Relaxed surfaces of Ba2RuO3 (Immm)

Miller indices refer to the conventional cell with roughly a = 3.9 Å, b = 4.0 Å, c = 13.5 Å. A slab's termination, or an adsorbate's site, needn't be the most stable one. Unless it was free, the lattice is the bulk crystal's, which may come from another functional.

A (001) slab (8 Ba, 12 O and 4 Ru atoms), relaxed in r2SCAN:
24
Lattice="5.5755 0 0 0.2121 5.5707 0 0 0 26.792" pbc="T T F"
O 0 0 7.913
O 2.894 2.785 7.913
Ba 2.788 0 7.983
Ba 0.106 2.785 7.983
Ru 0 0 9.995
O 4.235 1.393 9.989
Ru 2.894 2.785 9.995
O 1.553 4.178 9.989
Ba 2.788 0 12.016
Ba 0.106 2.785 12.016
O 0 0 12.115
O 2.894 2.785 12.115
O 2.788 0 14.677
O 0.106 2.785 14.677
Ba 0 0 14.776
Ba 2.894 2.785 14.776
Ru 2.788 0 16.797
O 1.447 1.393 16.803
Ru 0.106 2.785 16.797
O 4.341 4.178 16.803
Ba 0 0 18.809
Ba 2.894 2.785 18.809
O 2.788 0 18.879
O 0.106 2.785 18.879
